Relaxed point defects in NbSiSb (P4/nmm)

Each is one defect in a periodic cell, named by the atoms that it adds and removes. Nearby atoms may have rearranged, and its site needn't be the most stable one. Unless it was free, the lattice is the bulk crystal's, which may come from another functional.

One Nb vacancy (Nb15Sb16Si16), relaxed in r2SCAN:
47
Lattice="-7.3106 -7.3106 0 0 7.3106 8.2131 -14.6212 14.6212 16.4263" pbc="T T T"
Sb -0.864 2.692 3.057
Sb -4.562 -0.921 3.186
Sb -10.052 -2.741 5.03
Sb -6.397 0.914 5.07
Nb -11.88 -0.913 6.24
Nb -8.208 -0.898 6.285
Nb -8.208 2.725 6.285
Nb -4.585 2.725 6.285
Si -11.884 0.914 8.199
Si -10.064 2.744 8.223
Si -8.227 4.581 8.223
Si -4.566 4.581 8.223
Si -6.397 6.401 8.199
Si -2.753 6.394 8.223
Si -8.215 0.914 8.266
Si -6.397 2.732 8.266
Nb -10.052 4.569 10.197
Nb -6.397 4.58 10.181
Nb -6.397 8.224 10.184
Nb -2.752 8.224 10.181
Sb -11.929 6.446 11.27
Sb -8.231 6.39 11.4
Sb -8.231 10.059 11.4
Sb -4.562 10.059 11.4
Sb -17.363 4.569 13.243
Sb -13.707 8.224 13.244
Sb -13.707 4.571 13.276
Sb -10.054 8.224 13.276
Nb -19.207 6.413 14.498
Nb -15.534 6.397 14.454
Nb -15.534 10.051 14.454
Nb -11.88 10.051 14.454
Si -15.531 8.224 16.412
Si -13.707 10.048 16.412
Si -17.351 10.055 16.436
Si -15.538 11.868 16.436
Si -11.877 11.868 16.436
Si -10.04 13.704 16.436
Si -19.2 8.224 16.479
Si -13.707 13.717 16.479
Nb -17.363 11.88 18.41
Nb -13.707 11.869 18.394
Nb -10.041 15.535 18.394
Sb -15.485 13.757 19.483
Sb -11.929 17.313 19.483
Sb -21.018 11.878 21.489
Sb -17.361 15.535 21.489

One Si vacancy (Nb16Sb16Si15), relaxed in r2SCAN:
47
Lattice="-7.3106 -7.3106 0 0 7.3106 8.2131 -14.6212 14.6212 16.4263" pbc="T T T"
Sb -4.569 -0.914 3.173
Sb -0.918 2.736 3.166
Sb -10.058 -2.738 5.047
Sb -6.36 0.914 5.124
Nb -11.88 -0.905 6.246
Nb -8.233 -0.916 6.242
Nb -8.233 2.744 6.242
Nb -4.569 2.81 6.273
Si -11.88 0.914 8.213
Si -8.224 0.914 8.197
Si -10.054 2.739 8.213
Si -6.379 2.723 8.213
Si -8.224 4.569 8.213
Si -4.569 4.568 8.23
Si -6.395 6.399 8.213
Si -2.744 6.399 8.213
Nb -10.05 4.561 10.184
Nb -6.399 4.578 10.184
Nb -6.388 8.224 10.18
Nb -2.75 8.224 10.18
Sb -11.88 6.433 11.302
Sb -8.221 6.402 11.379
Sb -8.221 10.047 11.379
Sb -4.569 10.052 11.386
Sb -17.368 4.565 13.26
Sb -13.702 4.573 13.26
Sb -13.708 8.224 13.254
Sb -10.052 8.224 13.254
Nb -19.19 6.329 14.486
Nb -15.526 6.394 14.456
Nb -11.88 10.044 14.459
Nb -15.526 10.054 14.456
Si -15.536 8.224 16.41
Si -17.381 10.034 16.426
Si -13.705 10.05 16.426
Si -15.535 11.88 16.426
Si -11.88 11.88 16.443
Si -13.689 13.725 16.426
Si -10.07 13.725 16.426
Nb -17.36 11.888 18.397
Nb -13.71 11.871 18.397
Nb -13.776 15.535 18.367
Nb -9.984 15.535 18.367
Sb -11.88 17.326 19.515
Sb -15.539 13.713 19.592
Sb -21.013 11.876 21.473
Sb -17.399 15.535 21.55

One Sb vacancy (Nb16Sb15Si16), relaxed in r2SCAN:
47
Lattice="-7.3106 -7.3106 0 0 7.3106 8.2131 -14.6212 14.6212 16.4263" pbc="T T T"
Sb -4.565 -0.918 3.161
Sb -0.867 2.695 3.212
Sb -10.052 -2.741 5.043
Sb -6.397 0.914 5.038
Nb -8.224 -0.914 6.244
Nb -8.224 2.741 6.244
Nb -4.569 2.741 6.244
Nb -11.856 -0.937 6.257
Si -11.894 0.914 8.18
Si -8.228 0.914 8.207
Si -10.055 2.749 8.207
Si -6.397 2.746 8.207
Si -8.232 4.572 8.207
Si -4.561 4.572 8.207
Si -6.397 6.411 8.18
Si -2.744 6.389 8.207
Nb -10.052 4.569 10.192
Nb -6.397 4.584 10.169
Nb -6.397 8.224 10.167
Nb -2.757 8.224 10.169
Sb -11.927 6.444 11.425
Sb -8.229 6.393 11.374
Sb -8.229 10.056 11.374
Sb -4.565 10.056 11.374
Sb -17.363 4.569 13.257
Sb -13.707 4.618 13.265
Sb -10.101 8.224 13.265
Nb -19.19 6.397 14.457
Nb -15.558 6.373 14.47
Nb -15.558 10.076 14.47
Nb -11.856 10.076 14.47
Si -19.186 8.224 16.42
Si -15.521 8.224 16.393
Si -13.707 10.038 16.393
Si -17.36 10.06 16.42
Si -15.543 11.877 16.42
Si -11.872 11.877 16.42
Si -13.707 13.703 16.42
Si -10.049 13.7 16.42
Nb -17.363 11.88 18.405
Nb -13.707 11.865 18.382
Nb -13.707 15.535 18.366
Nb -10.037 15.535 18.382
Sb -15.488 13.754 19.638
Sb -11.927 17.316 19.638
Sb -21.018 11.831 21.478
Sb -17.314 15.535 21.478
